Relaxed structures: CuGa2 with Al on 1 of 14 Ga sites

The cell and atoms relaxed within their starting symmetry. The learned potential PET-MAD chose the sites of any additives.

The crystal (AlCu7Ga13), relaxed in r2SCAN:
21
Lattice="6.2976 -0.0006 -0.0039 1.2589 6.8691 -0.0368 2.5144 2.0676 7.358" pbc="T T T"
Cu 0.008 0.001 0.002
Ga 4.41 1.69 0.342
Ga 6.931 4.484 0.651
Cu 5.041 6.174 1.027
Ga 1.892 1.019 1.418
Ga 4.412 3.77 1.714
Cu 2.527 5.489 2.076
Ga 6.933 7.198 2.44
Ga 1.88 3.109 2.765
Cu 6.292 4.804 3.123
Ga 4.404 6.518 3.496
Ga 5.656 2.414 3.839
Cu 3.77 4.122 4.179
Ga 8.183 5.835 4.543
Ga 3.134 1.736 4.892
Cu 7.548 3.44 5.229
Ga 5.666 5.153 5.593
Al 8.181 7.946 5.925
Cu 5.026 2.756 6.3
Ga 3.142 4.468 6.652
Ga 5.673 7.234 6.966
